Relaxed surfaces of Ru2TaIn (P4/mmm)

Miller indices refer to the conventional cell with roughly a = 3.2 Å, c = 6.4 Å. A slab's termination, or an adsorbate's site, needn't be the most stable one. Unless it was free, the lattice is the bulk crystal's, which may come from another functional.

A (001) slab (4 In, 8 Ru and 4 Ta atoms), relaxed in RPBE:
16
Lattice="4.5561 0 0 0 4.5561 0 0 0 27.7955" pbc="T T F"
In 2.278 0 7.504
Ru 0 0 9.225
Ru 2.278 2.278 9.225
Ta 0 2.278 10.594
Ta 2.278 0 10.671
Ru 0 0 12.2
Ru 2.278 2.278 12.2
In 2.278 0 13.905
In 0 2.278 13.89
Ru 0 0 15.595
Ru 2.278 2.278 15.595
Ta 0 2.278 17.125
Ta 2.278 0 17.202
Ru 0 0 18.57
Ru 2.278 2.278 18.57
In 0 2.278 20.292

A (001) slab with H added as an adsorbate (1 H, 8 In, 16 Ru and 8 Ta atoms), relaxed in RPBE with the first 22 atoms held:
33
Lattice="4.5561 4.5561 0 -4.5561 4.5561 0 0 0 27.7955" pbc="T T F"
In -2.278 4.556 6.254
In 2.278 4.556 6.254
Ru 0 0 7.975
Ru -2.278 2.278 7.975
Ru 2.278 2.278 7.975
Ru 0 4.556 7.975
Ta 0 2.278 9.344
Ta 0 6.834 9.344
Ta -2.278 4.556 9.421
Ta 2.278 4.556 9.421
Ru 0 0 10.95
Ru -2.278 2.278 10.95
Ru 2.278 2.278 10.95
Ru 0 4.556 10.95
In 0 2.278 12.64
In 0 6.834 12.64
In -2.278 4.556 12.655
In 2.278 4.556 12.655
Ru 0 0 14.345
Ru -2.278 2.278 14.345
Ru 2.278 2.278 14.345
Ru 0 4.556 14.345
Ta 0.001 2.271 15.873
Ta -2.267 4.556 15.946
Ta 2.268 4.556 15.944
Ta 0.001 6.841 15.873
Ru 2.277 2.279 17.31
Ru 4.554 4.556 17.308
Ru 2.277 6.833 17.31
Ru -0.003 4.556 17.359
In 0 2.223 19.046
In 0 6.889 19.046
H -0.012 4.556 19.059

A (001) slab with H added as an adsorbate (1 H, 8 In, 16 Ru and 8 Ta atoms), relaxed in RPBE with the first 22 atoms held:
33
Lattice="4.5561 4.5561 0 -4.5561 4.5561 0 0 0 27.7955" pbc="T T F"
In -2.278 4.556 6.254
In 2.278 4.556 6.254
Ru 0 0 7.975
Ru -2.278 2.278 7.975
Ru 2.278 2.278 7.975
Ru 0 4.556 7.975
Ta 0 2.278 9.344
Ta 0 6.834 9.344
Ta -2.278 4.556 9.421
Ta 2.278 4.556 9.421
Ru 0 0 10.95
Ru -2.278 2.278 10.95
Ru 2.278 2.278 10.95
Ru 0 4.556 10.95
In 0 2.278 12.64
In 0 6.834 12.64
In -2.278 4.556 12.655
In 2.278 4.556 12.655
Ru 0 0 14.345
Ru -2.278 2.278 14.345
Ru 2.278 2.278 14.345
Ru 0 4.556 14.345
Ta -0.013 2.265 15.887
Ta 2.258 4.536 15.917
Ta -2.262 4.572 15.923
Ta -0.004 6.83 15.868
Ru 2.29 2.307 17.318
Ru 0.029 4.568 17.318
Ru -2.262 2.307 17.363
Ru -4.527 4.572 17.363
H -2.86 3.975 17.954
In 0.029 2.307 19.073
In -0.072 6.762 19.085
